Relaxed structures from a DFT study of the gas-phase reaction MoOF4 + cyclo[NHSiH2NHSiH2] → MoO(cyclo[NSiH2NHSiH2])F3 + HF; second reactant: a molecular model of a silazane ring of two Si, surface modeled: silicon nitride

They can include metastable forms and fragments. Learned potentials proposed many of the starting structures.

A free molecule (3 F, 5 H, 1 Mo, 2 N, 1 O and 2 Si atoms, singlet), relaxed in ωB97X-D3(BJ):
14
pbc="F F F"
Mo -0.643 1.176 1.47
F 0.13 0.029 2.731
F -0.017 2.469 2.655
F -0.775 2.656 0.333
N 0.027 0.129 0.079
Si -0.858 -1.068 -0.888
H -1.423 -2.157 -0.061
H -1.923 -0.454 -1.712
N 0.638 -1.398 -1.684
H 0.895 -2.032 -2.419
Si 1.535 -0.247 -0.765
H 2.074 0.918 -1.504
H 2.57 -0.784 0.148
O -2.229 0.764 1.614

The reactants' complex (4 F, 6 H, 1 Mo, 2 N, 1 O and 2 Si atoms, singlet), relaxed in ωB97X-D3(BJ):
16
pbc="F F F"
Mo -0.705 0.557 -1.894
F -2.066 1.275 -0.857
F 0.491 1.708 -1.067
F -1.786 -0.931 -2.135
F 0.726 -0.5 -2.42
O -0.974 1.37 -3.295
N 1.144 0.012 2.028
H 1.781 0.442 2.673
Si 1.411 -0.913 0.595
H 1.643 -2.367 0.776
H 2.415 -0.357 -0.332
N -0.296 -0.603 0.159
H -0.884 -1.422 0.047
Si -0.516 0.323 1.674
H -1.518 -0.34 2.545
H -0.865 1.747 1.504
